Relaxed point defects in ZnMoO4 (P-1)

Each is one defect in a periodic cell, named by the atoms that it adds and removes. Nearby atoms may have rearranged, and its site needn't be the most stable one. Unless it was free, the lattice is the bulk crystal's, which may come from another functional.

In in place of one Zn atom (InMo12O48Zn11, charge +1), loosely relaxed in HSE06:
72
Lattice="-5.1468 -8.2401 0.0002 -4.1529 1.6775 -9.1009 8.761 -8.0465 -0.0188" pbc="T T T"
O 0.015 -10.169 -8.452
O -0.013 -7.341 -8.469
O -6.989 -7.394 -8.424
O -6.975 -4.293 -8.376
O -0.039 -4.175 -8.404
O -1.835 -2.032 -8.377
Zn -4.914 -4.159 -8.286
Zn 2.059 -4.079 -8.283
O -1.06 -12.694 -7.826
O -2.876 -4.564 -7.811
Mo 0.38 -11.638 -7.659
Mo -1.432 -3.538 -7.612
O 1.85 -5.76 -6.973
O -3.225 -10.835 -6.851
Mo 0.382 -6.764 -6.916
O -5.099 -5.839 -6.93
O -5.017 -2.686 -6.864
Mo -6.56 -6.837 -6.849
O 3.889 -7.915 -6.55
O -3.075 -8.018 -6.499
Zn -3.132 -6.079 -6.479
Zn 3.824 -5.977 -6.539
O -1.035 -5.849 -6.261
O 0.782 -14.03 -6.193
O 0.696 -11.307 -5.94
O -6.219 -8.202 -5.878
O 0.692 -8.111 -5.902
O -1.091 -3.182 -5.91
Mo -3.023 -9.567 -5.694
Mo 3.938 -9.459 -5.733
O -1.495 -9.716 -4.907
O -3.291 -1.555 -4.935
Zn 0.54 -9.752 -4.701
O -3.202 -5.116 -4.69
O 3.73 -5.026 -4.73
Zn -1.277 -1.614 -4.666
O 2.662 -9.509 -4.465
Zn -1.093 -4.833 -4.46
Zn 0.725 -12.971 -4.443
O -4.3 -9.614 -4.422
O 2.755 -13.051 -4.206
O 0.948 -4.89 -4.208
Mo 2.482 -5.085 -3.461
Mo -4.469 -5.14 -3.414
O 0.552 -11.448 -3.158
O -1.229 -6.467 -3.23
O 5.673 -6.355 -3.21
O -1.284 -3.314 -3.162
O 0.498 -8.718 -2.9
O -1.329 -0.57 -2.891
Zn -4.395 -8.608 -2.669
Zn 2.621 -8.587 -2.673
O 2.514 -6.641 -2.69
O -4.408 -6.681 -2.588
O 4.504 -11.908 -2.294
O 2.736 -3.829 -2.264
O -2.392 -8.845 -2.177
O 4.566 -8.751 -2.17
Mo -0.906 -7.82 -2.236
Mo 6.015 -7.722 -2.23
Mo 0.924 -11.129 -1.462
Mo -0.942 -2.974 -1.465
O 2.369 -10.1 -1.336
O 0.526 -1.905 -1.33
In -2.579 -10.54 -0.821
Zn 4.381 -10.451 -0.829
O 1.28 -12.601 -0.683
O -0.468 -10.404 -0.664
O 6.438 -10.345 -0.704
O -0.52 -7.258 -0.677
O 6.413 -7.171 -0.668
O -0.532 -4.437 -0.683

In in place of one Zn atom (InMo12O48Zn11, charge -1), loosely relaxed in HSE06:
72
Lattice="-5.1468 -8.2401 0.0002 -4.1529 1.6775 -9.1009 8.761 -8.0465 -0.0188" pbc="T T T"
O -0.017 -10.118 -8.46
O -0.037 -7.283 -8.509
O -6.94 -7.479 -8.399
O -6.966 -4.182 -8.42
O -0.033 -4.123 -8.287
Zn 2.027 -4.004 -8.317
Zn -4.884 -4.156 -8.221
O -1.046 -12.644 -7.933
Mo 0.377 -11.589 -7.682
O -2.926 -4.538 -7.67
O -1.827 -2.057 -7.745
Mo -1.409 -3.639 -7.318
O 1.932 -5.829 -7.197
Mo 0.404 -6.732 -6.956
Mo -6.574 -6.886 -6.857
O -5.108 -5.88 -6.923
O -5.099 -2.722 -6.751
O -3.143 -10.942 -6.67
Zn 3.885 -6.018 -6.73
O -3.115 -8.106 -6.598
O 4.065 -7.955 -6.611
Zn -3.164 -6.163 -6.509
O -1.111 -5.897 -6.361
O 0.782 -13.945 -6.322
O 0.727 -8.167 -6.075
O 0.66 -11.251 -5.947
O -6.299 -8.214 -5.792
Mo 3.991 -9.454 -5.707
Mo -2.994 -9.562 -5.636
O -0.959 -3.361 -5.59
O -1.454 -9.551 -4.861
O 3.735 -5.116 -4.923
O -3.266 -1.675 -4.88
Zn 0.579 -9.676 -4.694
O 0.855 -5.678 -4.727
O -3.222 -5.261 -4.66
Zn -1.225 -1.646 -4.628
Zn 0.673 -12.896 -4.523
O 2.703 -9.342 -4.467
O -4.273 -9.505 -4.381
Zn -1.096 -4.975 -4.37
O 2.737 -12.962 -4.198
Mo 2.307 -5.24 -3.85
O 5.735 -6.376 -3.428
Mo -4.501 -5.18 -3.404
O 0.505 -11.395 -3.176
O 2.001 -3.72 -3.168
O -1.249 -6.469 -3.081
O 0.583 -8.611 -2.95
O -1.202 -3.449 -3.01
O -1.336 -0.607 -2.89
Zn 2.639 -8.401 -2.645
O -4.556 -6.708 -2.55
O 2.591 -6.447 -2.587
Zn -4.323 -8.642 -2.542
O 4.562 -11.952 -2.299
Mo 6.055 -7.652 -2.325
O 4.598 -8.65 -2.198
O -2.356 -8.787 -2.135
Mo -0.866 -7.852 -2.131
Mo 0.981 -10.971 -1.499
O 2.526 -10.077 -1.494
Mo -0.92 -2.966 -1.345
O 0.422 -1.812 -1.219
Zn 4.424 -10.415 -0.867
In 2.676 -2.817 -0.864
O 6.447 -6.97 -0.81
O -0.183 -9.957 -0.745
O 1.191 -12.389 -0.551
O 6.401 -10.351 -0.638
O -0.486 -7.218 -0.59
O -0.414 -4.359 -0.468

In in place of one Zn atom (InMo12O48Zn11, atomic moments summing to 0.9 μB), loosely relaxed in HSE06:
72
Lattice="-5.1468 -8.2401 0.0002 -4.1529 1.6775 -9.1009 8.761 -8.0465 -0.0188" pbc="T T T"
O -0.016 -10.149 -8.456
O 0.014 -7.329 -8.522
O -7.023 -7.364 -8.425
O -6.972 -4.236 -8.377
O 0.083 -4.207 -8.431
Zn -4.887 -4.135 -8.262
Zn 2.067 -4.062 -8.317
O -1.726 -2.009 -8.292
O -1.055 -12.683 -7.856
O -2.971 -4.544 -7.792
Mo 0.371 -11.614 -7.66
Mo -1.37 -3.657 -7.599
Mo 0.394 -6.742 -6.968
O 1.877 -5.761 -6.982
O -5.146 -5.837 -6.915
O -3.112 -10.823 -6.83
Mo -6.598 -6.827 -6.841
O -5.097 -2.657 -6.825
O 3.908 -7.89 -6.56
O -3.099 -7.998 -6.541
Zn -3.151 -6.056 -6.536
Zn 3.825 -5.954 -6.546
O -1.041 -5.86 -6.317
O 0.754 -13.983 -6.198
O 0.697 -8.097 -5.958
O 0.668 -11.273 -5.94
O -6.262 -8.182 -5.855
O -1.086 -3.246 -5.811
Mo -2.994 -9.527 -5.699
Mo 3.915 -9.425 -5.719
O -1.473 -9.597 -4.878
O -3.327 -1.556 -4.912
Zn 0.55 -9.707 -4.703
O -3.234 -5.167 -4.69
O 3.725 -5.022 -4.73
Zn -1.282 -1.648 -4.741
Zn -1.103 -4.815 -4.497
Zn 0.711 -12.958 -4.442
O -4.276 -9.606 -4.443
O 2.638 -9.45 -4.447
O 2.739 -13.064 -4.201
O 0.938 -4.945 -4.18
Mo -4.484 -5.179 -3.414
Mo 2.484 -5.09 -3.449
O -1.271 -6.499 -3.266
O 0.553 -11.43 -3.175
O 5.692 -6.376 -3.244
O -1.315 -3.367 -3.102
O 0.502 -8.71 -2.879
O -1.325 -0.618 -2.935
Zn -4.384 -8.656 -2.667
Zn 2.622 -8.564 -2.638
O -4.434 -6.721 -2.584
O 2.554 -6.628 -2.638
O 4.499 -11.941 -2.295
Mo 6.042 -7.746 -2.266
O 2.733 -3.803 -2.295
O 4.583 -8.762 -2.183
Mo -0.939 -7.837 -2.249
O -2.398 -8.898 -2.147
Mo 0.929 -11.11 -1.477
Mo -0.944 -2.989 -1.436
O 2.38 -10.086 -1.334
O 0.524 -1.919 -1.32
Zn 4.394 -10.461 -0.855
O 1.309 -12.59 -0.72
In -2.598 -10.615 -0.728
O -0.459 -10.404 -0.67
O 6.432 -10.361 -0.668
O -0.584 -7.253 -0.695
O 6.482 -7.191 -0.718
O -0.515 -4.446 -0.652

F in place of one O atom (FMo12O47Zn12, charge +1), loosely relaxed in HSE06:
72
Lattice="-5.1468 -8.2401 0.0002 -4.1529 1.6775 -9.1009 8.761 -8.0465 -0.0188" pbc="T T T"
O -6.956 -7.431 -8.468
O -0.005 -7.349 -8.455
O -1.762 -2.009 -8.456
O 0.003 -10.157 -8.438
O -7.016 -4.295 -8.385
O -0.023 -4.201 -8.417
Zn 2.023 -4.144 -8.361
Zn -4.933 -4.168 -8.305
O -1.128 -12.639 -7.781
O -2.888 -4.505 -7.826
Mo 0.358 -11.632 -7.651
Mo -1.419 -3.488 -7.67
O -5.092 -5.867 -6.968
Mo -6.559 -6.883 -6.904
Mo 0.37 -6.8 -6.888
O 1.826 -5.775 -6.941
O -5.07 -2.679 -6.854
O -3.345 -10.739 -6.846
O 3.862 -7.9 -6.584
Zn -3.149 -5.981 -6.481
Zn 3.813 -5.955 -6.501
O -3.054 -8.002 -6.413
O 0.779 -14.059 -6.232
O -1.063 -5.925 -6.228
O -1.077 -3.167 -5.955
O 0.682 -11.292 -5.933
O -6.191 -8.255 -5.934
O 0.653 -8.186 -5.901
Mo 3.944 -9.433 -5.755
Mo -3.085 -9.547 -5.68
O -3.274 -1.532 -4.991
F -1.449 -9.857 -4.85
O -3.199 -5.096 -4.673
O 3.751 -5.017 -4.697
Zn -1.315 -1.649 -4.676
Zn 0.778 -9.801 -4.641
Zn 0.725 -13.011 -4.454
O -4.282 -9.61 -4.433
O 2.746 -9.453 -4.41
Zn -1.071 -4.855 -4.45
O 2.759 -13.056 -4.212
O 0.955 -4.919 -4.203
Mo -4.475 -5.142 -3.405
Mo 2.486 -5.066 -3.418
O 0.604 -11.457 -3.183
O -1.242 -6.501 -3.232
O 5.694 -6.395 -3.216
O -1.238 -3.304 -3.193
O 0.506 -8.727 -2.925
O -1.289 -0.578 -2.932
Zn 2.615 -8.529 -2.574
O -4.418 -6.681 -2.573
O 2.541 -6.595 -2.575
Zn -4.394 -8.603 -2.5
O 4.48 -11.909 -2.281
O 2.693 -3.763 -2.301
O -2.396 -8.869 -2.239
O 4.585 -8.774 -2.173
Mo -0.92 -7.857 -2.237
Mo 6.045 -7.764 -2.249
Mo 0.903 -11.113 -1.462
Mo -0.91 -2.986 -1.474
O 2.344 -10.067 -1.293
O 0.543 -1.939 -1.304
Zn -2.571 -10.542 -0.845
Zn 4.386 -10.45 -0.835
O -0.501 -10.395 -0.743
O 6.457 -10.332 -0.746
O -0.554 -7.285 -0.672
O 6.472 -7.216 -0.69
O -0.556 -4.464 -0.69
O 1.244 -12.578 -0.637

F in place of one O atom (FMo12O47Zn12, atomic moments summing to 0.9 μB), loosely relaxed in HSE06:
72
Lattice="-5.1468 -8.2401 0.0002 -4.1529 1.6775 -9.1009 8.761 -8.0465 -0.0188" pbc="T T T"
O -0.032 -10.179 -8.47
O -6.964 -7.408 -8.457
O -0.025 -7.36 -8.459
O -6.999 -4.264 -8.373
O -0.033 -4.196 -8.423
O -1.767 -1.997 -8.432
Zn -4.919 -4.14 -8.288
Zn 2.028 -4.122 -8.336
O -1.092 -12.706 -7.839
O -2.88 -4.507 -7.816
Mo 0.34 -11.64 -7.663
Mo -1.418 -3.485 -7.66
O -5.114 -5.807 -6.958
O -3.174 -10.92 -6.876
Mo -6.575 -6.827 -6.903
Mo 0.357 -6.815 -6.89
O 1.832 -5.828 -6.939
O -5.015 -2.675 -6.828
O -3.105 -7.959 -6.603
O 3.907 -7.905 -6.516
Zn -3.153 -6.015 -6.501
Zn 3.808 -5.959 -6.497
O 0.759 -13.998 -6.238
O -1.044 -5.896 -6.231
O 0.624 -11.271 -5.947
Mo -3.064 -9.536 -5.857
O -6.243 -8.182 -5.913
O 0.61 -8.199 -5.893
O -1.073 -3.168 -5.948
Mo 3.98 -9.449 -5.702
O -3.237 -1.55 -4.932
O -3.206 -5.103 -4.69
O 3.74 -5.017 -4.692
Zn -1.174 -1.601 -4.692
F -1.561 -9.763 -4.647
Zn 0.64 -9.79 -4.635
O -4.278 -9.558 -4.455
Zn 0.713 -13.008 -4.443
O 2.715 -9.486 -4.419
Zn -1.086 -4.84 -4.448
O 2.748 -13.072 -4.207
O 0.942 -4.925 -4.181
Mo -4.475 -5.171 -3.417
Mo 2.479 -5.061 -3.411
O 0.572 -11.445 -3.201
O -1.257 -6.49 -3.223
O 5.695 -6.408 -3.225
O -1.237 -3.313 -3.171
O 0.51 -8.724 -2.898
O -1.302 -0.587 -2.89
Zn -4.308 -8.677 -2.679
Zn 2.613 -8.551 -2.606
O -4.408 -6.718 -2.613
O 2.543 -6.608 -2.597
O 4.491 -11.948 -2.28
O 2.692 -3.789 -2.261
O 4.574 -8.787 -2.177
Mo -0.908 -7.832 -2.212
Mo 6.037 -7.77 -2.238
O -2.366 -8.838 -2.117
Mo 0.899 -11.127 -1.478
Mo -0.904 -2.965 -1.465
O 2.35 -10.09 -1.311
O 0.548 -1.928 -1.311
Zn -2.576 -10.533 -0.822
Zn 4.389 -10.462 -0.848
O 1.254 -12.612 -0.707
O -0.492 -10.434 -0.714
O 6.453 -10.32 -0.73
O -0.503 -7.247 -0.663
O 6.426 -7.208 -0.673
O -0.544 -4.436 -0.666

F in place of one O atom (FMo12O47Zn12, charge -1), relaxed in HSE06:
72
Lattice="-5.1468 -8.2401 0.0002 -4.1529 1.6775 -9.1009 8.761 -8.0465 -0.0188" pbc="T T T"
O -0.039 -10.2 -8.494
O -6.974 -7.405 -8.423
O -0.033 -7.373 -8.449
O -6.986 -4.253 -8.351
O -0.05 -4.199 -8.409
O -1.783 -1.995 -8.402
Zn -4.913 -4.121 -8.255
Zn 2.028 -4.121 -8.323
O -1.054 -12.761 -7.882
O -2.882 -4.508 -7.796
Mo 0.329 -11.651 -7.66
Mo -1.425 -3.485 -7.631
O -3.052 -11.015 -6.9
Mo -6.591 -6.796 -6.876
Mo 0.349 -6.827 -6.877
O -5.132 -5.773 -6.928
O 1.831 -5.848 -6.936
O -3.109 -7.945 -6.754
O -4.994 -2.672 -6.796
O 3.916 -7.898 -6.475
Zn -3.157 -6.057 -6.514
Zn 3.798 -5.955 -6.489
O 0.739 -13.961 -6.226
O -1.035 -5.889 -6.213
Mo -3.013 -9.53 -5.988
O 0.593 -11.266 -5.942
O 0.618 -8.198 -5.871
O -6.29 -8.134 -5.862
O -1.097 -3.176 -5.916
Mo 3.984 -9.447 -5.659
O -3.233 -1.549 -4.89
O -3.216 -5.134 -4.687
O 3.723 -5.017 -4.678
Zn -1.042 -1.574 -4.697
Zn 0.475 -9.784 -4.627
F -1.597 -9.698 -4.516
Zn 0.702 -13 -4.433
O -4.252 -9.533 -4.45
O 2.69 -9.501 -4.412
Zn -1.106 -4.835 -4.437
O 2.739 -13.083 -4.182
O 0.926 -4.938 -4.157
Mo -4.474 -5.186 -3.404
Mo 2.466 -5.061 -3.395
O 0.546 -11.444 -3.2
O -1.265 -6.484 -3.201
O 5.694 -6.417 -3.234
O -1.231 -3.327 -3.137
O 0.511 -8.724 -2.862
O -1.313 -0.598 -2.846
Zn -4.235 -8.697 -2.74
Zn 2.599 -8.565 -2.616
O -4.404 -6.722 -2.582
O 2.54 -6.611 -2.584
O 4.502 -11.947 -2.284
O 4.555 -8.786 -2.169
Mo -0.899 -7.817 -2.18
Mo 6.027 -7.776 -2.232
O 2.672 -3.795 -2.234
O -2.353 -8.807 -2.011
Mo 0.889 -11.127 -1.478
Mo -0.907 -2.941 -1.442
O 2.347 -10.101 -1.307
O 0.551 -1.918 -1.29
Zn -2.587 -10.53 -0.786
Zn 4.382 -10.464 -0.843
O 1.247 -12.623 -0.74
O -0.502 -10.45 -0.697
O 6.443 -10.301 -0.707
O 6.393 -7.197 -0.663
O -0.466 -7.209 -0.644
O -0.543 -4.406 -0.626

Al in place of one Zn atom (AlMo12O48Zn11, charge +1), loosely relaxed in r2SCAN:
72
Lattice="-5.1468 -8.2401 0.0002 -4.1529 1.6775 -9.1009 8.761 -8.0465 -0.0188" pbc="T T T"
O -1.83 -1.92 -8.654
O -6.901 -7.543 -8.564
O -0.001 -7.342 -8.461
O -0.045 -4.13 -8.458
O 0.053 -10.152 -8.447
O -6.966 -4.35 -8.394
Zn -4.926 -4.151 -8.273
Zn 2.039 -4.064 -8.28
O -1.086 -12.674 -7.802
O -2.891 -4.487 -7.838
Mo -1.456 -3.396 -7.753
Mo 0.396 -11.652 -7.653
Mo -6.556 -6.889 -6.968
O -5.083 -5.868 -6.984
O -3.203 -10.811 -6.864
Mo 0.39 -6.763 -6.884
O 1.847 -5.71 -6.947
O -5.026 -2.674 -6.833
O -3.048 -7.96 -6.509
O 3.859 -7.873 -6.49
Zn -3.115 -6.013 -6.501
Zn 3.802 -5.939 -6.478
O 0.778 -14.066 -6.28
O -1.035 -5.864 -6.196
O -1.115 -3.052 -6.045
O 0.731 -11.332 -5.916
O -6.217 -8.233 -5.943
O 0.743 -8.131 -5.877
Mo -3 -9.527 -5.697
Mo 3.934 -9.436 -5.676
O -1.459 -9.681 -4.885
O -3.268 -1.518 -4.878
Zn 0.568 -9.771 -4.686
O -3.192 -5.072 -4.704
O 3.744 -4.986 -4.667
Zn -1.252 -1.612 -4.669
Zn 0.749 -13.011 -4.478
O -4.295 -9.591 -4.422
O 2.66 -9.496 -4.384
Zn -1.1 -4.881 -4.433
O 2.748 -13.077 -4.214
O 0.936 -4.905 -4.147
Mo -4.464 -5.158 -3.408
Mo 2.486 -5.004 -3.369
O 5.708 -6.424 -3.273
O 0.57 -11.48 -3.178
O -1.329 -6.563 -3.236
O -1.225 -3.326 -3.21
O 0.502 -8.745 -2.873
O -1.27 -0.632 -2.847
Zn -4.357 -8.667 -2.629
Zn 2.591 -8.531 -2.595
O -4.372 -6.73 -2.601
O 2.552 -6.561 -2.545
O 4.481 -11.916 -2.258
Mo -0.958 -7.907 -2.214
Mo 6.031 -7.773 -2.231
O 2.661 -3.651 -2.22
O -2.418 -9.022 -2.089
O 4.54 -8.783 -2.146
Mo 0.836 -11.114 -1.456
Mo -0.883 -2.993 -1.478
O 2.282 -10.054 -1.268
O 0.666 -2.016 -1.28
Al -2.593 -10.509 -0.872
O -0.684 -10.48 -0.752
Zn 4.369 -10.445 -0.827
O 1.237 -12.589 -0.66
O 6.482 -10.324 -0.734
O -0.552 -7.292 -0.665
O 6.404 -7.155 -0.668
O -0.563 -4.499 -0.699

Al in place of one Zn atom (AlMo12O48Zn11, charge -1, atomic moments summing to 1.8 μB), loosely relaxed in r2SCAN:
72
Lattice="-5.1468 -8.2401 0.0002 -4.1529 1.6775 -9.1009 8.761 -8.0465 -0.0188" pbc="T T T"
O -1.795 -1.937 -8.705
O 0.095 -10.174 -8.473
O -6.926 -7.558 -8.549
O -0.047 -7.328 -8.455
O -0.02 -4.176 -8.462
O -6.964 -4.41 -8.378
Zn -4.923 -4.148 -8.305
Zn 2.033 -4.053 -8.293
O -1.101 -12.667 -7.806
O -2.901 -4.474 -7.824
Mo -1.435 -3.408 -7.763
Mo 0.403 -11.675 -7.651
Mo -6.571 -6.869 -6.963
O -5.08 -5.86 -6.987
O 1.852 -5.717 -6.957
Mo 0.379 -6.753 -6.883
O -3.177 -10.832 -6.823
O -5.026 -2.697 -6.802
O -3.028 -7.961 -6.553
O 3.867 -7.879 -6.528
Zn -3.121 -6.008 -6.522
Zn 3.799 -5.94 -6.483
O 0.751 -14.04 -6.263
O -1.041 -5.852 -6.177
O -1.097 -3.023 -6.062
O 0.724 -11.321 -5.919
O -6.239 -8.204 -5.904
O 0.736 -8.132 -5.882
Mo -2.988 -9.51 -5.696
Mo 3.94 -9.431 -5.682
O -1.461 -9.654 -4.859
O -3.271 -1.511 -4.866
Zn 0.573 -9.776 -4.675
O -3.196 -5.114 -4.697
O 3.757 -5.017 -4.664
Zn -1.245 -1.619 -4.674
Zn 0.736 -13.031 -4.457
O -4.282 -9.549 -4.432
O 2.675 -9.475 -4.391
Zn -1.092 -4.938 -4.367
O 2.749 -13.089 -4.246
O 0.949 -4.918 -4.179
Mo -4.475 -5.173 -3.415
Mo 2.489 -5.008 -3.366
O 5.742 -6.444 -3.251
O -1.223 -3.31 -3.262
O 0.579 -11.474 -3.215
O -1.313 -6.586 -3.219
O 0.536 -8.772 -2.891
O -1.246 -0.646 -2.851
Zn -4.347 -8.668 -2.606
Zn 2.585 -8.524 -2.577
O -4.411 -6.723 -2.561
O 2.556 -6.557 -2.511
O 4.47 -11.901 -2.302
O 2.66 -3.617 -2.265
Mo -0.93 -7.941 -2.174
Mo 6.053 -7.799 -2.206
O -2.449 -9.012 -2.064
O 4.53 -8.766 -2.141
Mo 0.827 -11.086 -1.476
Mo -0.926 -2.954 -1.502
O 2.323 -10.073 -1.278
O 0.665 -2.034 -1.275
Al -2.603 -10.503 -0.875
O -0.699 -10.41 -0.784
Zn 4.36 -10.444 -0.822
O 6.419 -10.248 -0.772
O -0.651 -4.478 -0.69
O 1.189 -12.574 -0.639
O -0.511 -7.312 -0.618
O 6.443 -7.178 -0.644

Al in place of one Zn atom (AlMo12O48Zn11, atomic moments summing to 0.9 μB), loosely relaxed in r2SCAN:
72
Lattice="-5.1468 -8.2401 0.0002 -4.1529 1.6775 -9.1009 8.761 -8.0465 -0.0188" pbc="T T T"
O -1.814 -1.925 -8.676
O -6.922 -7.543 -8.558
O 0.073 -10.152 -8.454
O -0.029 -7.33 -8.462
O -0.034 -4.146 -8.459
O -6.966 -4.367 -8.392
Zn -4.926 -4.154 -8.289
Zn 2.034 -4.06 -8.286
O -1.091 -12.666 -7.806
O -2.896 -4.483 -7.833
Mo -1.448 -3.401 -7.754
Mo 0.4 -11.656 -7.651
Mo -6.564 -6.884 -6.965
O -5.085 -5.867 -6.987
O 1.851 -5.714 -6.959
Mo 0.386 -6.76 -6.887
O -3.193 -10.826 -6.831
O -5.025 -2.688 -6.809
O -3.043 -7.963 -6.531
O 3.862 -7.877 -6.51
Zn -3.117 -6.015 -6.522
Zn 3.804 -5.941 -6.495
O 0.766 -14.057 -6.274
O -1.036 -5.859 -6.192
O -1.109 -3.044 -6.046
O 0.726 -11.328 -5.911
O -6.23 -8.226 -5.927
O 0.74 -8.132 -5.879
Mo -2.997 -9.518 -5.69
Mo 3.935 -9.432 -5.674
O -1.46 -9.664 -4.868
O -3.272 -1.511 -4.865
Zn 0.568 -9.771 -4.675
O -3.193 -5.095 -4.709
O 3.747 -5.003 -4.673
Zn -1.25 -1.619 -4.666
Zn 0.745 -13.013 -4.474
O -4.288 -9.571 -4.42
O 2.667 -9.483 -4.382
Zn -1.095 -4.904 -4.409
O 2.75 -13.084 -4.234
O 0.945 -4.919 -4.166
Mo -4.466 -5.166 -3.418
Mo 2.491 -5.008 -3.373
O 5.717 -6.425 -3.266
O 0.57 -11.474 -3.197
O -1.31 -6.558 -3.228
O -1.22 -3.316 -3.238
O 0.517 -8.749 -2.88
O -1.263 -0.634 -2.849
Zn -4.354 -8.666 -2.608
Zn 2.585 -8.528 -2.575
O -4.386 -6.725 -2.584
O 2.557 -6.555 -2.525
O 4.483 -11.905 -2.291
O 2.661 -3.636 -2.251
Mo -0.945 -7.912 -2.194
Mo 6.037 -7.778 -2.223
O -2.43 -9.011 -2.071
O 4.536 -8.774 -2.139
Mo 0.83 -11.108 -1.465
Mo -0.901 -2.98 -1.491
O 2.301 -10.07 -1.273
O 0.664 -2.024 -1.279
Al -2.596 -10.506 -0.871
O -0.69 -10.455 -0.758
Zn 4.368 -10.446 -0.826
O 1.207 -12.593 -0.653
O 6.456 -10.301 -0.746
O 6.427 -7.17 -0.657
O -0.606 -4.497 -0.699
O -0.516 -7.321 -0.633

Al in place of one Zn atom (AlMo12O48Zn11, charge +1), loosely relaxed in HSE06:
72
Lattice="-5.1468 -8.2401 0.0002 -4.1529 1.6775 -9.1009 8.761 -8.0465 -0.0188" pbc="T T T"
O -0.016 -7.345 -8.479
O -7.015 -7.42 -8.398
O -0.031 -4.205 -8.394
O -1.784 -2.015 -8.443
O 0.113 -10.196 -8.348
O -6.981 -4.371 -8.291
Zn -4.881 -4.179 -8.29
Zn 2.03 -4.071 -8.262
O -1.043 -12.689 -7.798
O -2.876 -4.543 -7.8
Mo -1.428 -3.494 -7.653
Mo 0.406 -11.686 -7.568
O -5.082 -5.894 -6.957
O 1.873 -5.771 -6.977
Mo -6.564 -6.861 -6.853
Mo 0.395 -6.778 -6.923
O -5.059 -2.685 -6.853
O -3.211 -10.848 -6.809
O -3.062 -8.023 -6.492
O 3.895 -7.904 -6.513
Zn -3.106 -6.076 -6.492
Zn 3.82 -5.973 -6.475
O -1.018 -5.915 -6.204
O 0.796 -14.019 -6.071
O 0.733 -8.151 -5.952
O -6.218 -8.233 -5.899
O -1.097 -3.174 -5.939
O 0.693 -11.458 -5.772
Mo -3.017 -9.562 -5.669
Mo 3.932 -9.462 -5.718
O -1.479 -9.71 -4.891
O -3.295 -1.58 -4.931
Zn 0.546 -9.75 -4.7
O -3.278 -5.101 -4.688
O 3.907 -4.937 -4.677
Zn -1.265 -1.646 -4.661
Al 0.711 -12.964 -4.486
Zn -1.047 -4.851 -4.451
O -4.295 -9.599 -4.404
O 2.66 -9.514 -4.445
O 2.603 -13.008 -4.284
O 1.032 -4.865 -4.259
Mo -4.587 -5.135 -3.477
Mo 2.541 -5.02 -3.445
O -1.216 -6.502 -3.251
O 5.746 -6.23 -3.318
O 0.57 -11.64 -3.175
O -1.235 -3.322 -3.183
O 0.489 -8.79 -2.898
O -1.358 -0.525 -2.919
O -4.534 -6.681 -2.683
O 2.561 -6.59 -2.688
Zn -4.385 -8.639 -2.615
Zn 2.588 -8.551 -2.649
O 4.393 -11.943 -2.315
Mo 6.02 -7.634 -2.299
O 2.676 -3.786 -2.255
O 4.575 -8.649 -2.216
Mo -0.923 -7.858 -2.237
O -2.42 -8.819 -2.133
Mo 0.901 -11.139 -1.478
Mo -0.93 -2.99 -1.462
O 2.36 -10.094 -1.35
O 0.5 -1.918 -1.297
Zn -2.61 -10.515 -0.8
Zn 4.365 -10.463 -0.827
O -0.509 -10.435 -0.764
O 6.404 -10.37 -0.76
O -0.52 -7.271 -0.69
O 6.419 -7.096 -0.736
O -0.563 -4.462 -0.669
O 1.283 -12.546 -0.597

Al in place of one Zn atom (AlMo12O48Zn11, atomic moments summing to 0.9 μB), loosely relaxed in HSE06:
72
Lattice="-5.1468 -8.2401 0.0002 -4.1529 1.6775 -9.1009 8.761 -8.0465 -0.0188" pbc="T T T"
O -0.027 -7.317 -8.501
O 0.009 -10.191 -8.414
O -7.025 -7.415 -8.424
O 0 -4.184 -8.372
O -1.769 -2.01 -8.444
Zn -4.891 -4.2 -8.294
Zn 2.109 -4.073 -8.226
O -6.879 -4.557 -8.149
O -1.099 -12.698 -7.76
O -2.856 -4.535 -7.822
Mo 0.465 -11.679 -7.614
Mo -1.411 -3.485 -7.65
O -5.014 -5.93 -6.951
Mo -6.558 -6.809 -6.897
Mo 0.375 -6.794 -6.925
O 1.844 -5.807 -6.945
O -4.999 -2.661 -6.86
O -3.274 -10.843 -6.773
O -3.008 -8.03 -6.502
O 3.868 -7.882 -6.536
Zn -3.081 -6.079 -6.502
Zn 3.851 -5.937 -6.508
O -1.024 -5.895 -6.208
O 0.795 -14.093 -6.016
O -6.205 -8.201 -5.958
O 0.692 -8.182 -5.965
O -1.109 -3.157 -5.928
O 0.689 -11.516 -5.712
Mo -3.025 -9.557 -5.655
Mo 3.952 -9.43 -5.73
O -1.501 -9.744 -4.863
O -3.273 -1.504 -4.933
Zn 0.551 -9.807 -4.76
O -3.262 -5.103 -4.692
Zn -1.253 -1.584 -4.692
O 3.878 -4.973 -4.638
Al 0.702 -12.958 -4.503
O 2.678 -9.505 -4.464
Zn -1.054 -4.838 -4.45
O -4.312 -9.551 -4.392
O 2.614 -13.024 -4.276
O 1.014 -4.851 -4.245
Mo -4.576 -5.132 -3.484
Mo 2.518 -5.033 -3.427
O -1.2 -6.524 -3.278
O 5.748 -6.227 -3.309
O -1.249 -3.31 -3.182
O 0.564 -11.694 -3.123
O 0.485 -8.83 -2.946
O -1.352 -0.52 -2.91
Zn 2.584 -8.569 -2.666
O -4.51 -6.661 -2.652
O 2.514 -6.605 -2.667
Zn -4.392 -8.621 -2.592
O 4.406 -11.915 -2.356
Mo -0.908 -7.883 -2.266
Mo 6.01 -7.632 -2.301
O 4.565 -8.643 -2.229
O 2.67 -3.796 -2.238
O -2.421 -8.817 -2.141
Mo 0.89 -11.142 -1.46
Mo -0.942 -2.986 -1.464
O 2.353 -10.097 -1.364
O 0.494 -1.92 -1.296
Zn -2.608 -10.509 -0.8
Zn 4.337 -10.512 -0.78
O -0.52 -10.406 -0.769
O 6.396 -10.357 -0.763
O -0.469 -7.289 -0.733
O 6.39 -7.101 -0.732
O -0.586 -4.464 -0.677
O 1.264 -12.527 -0.547
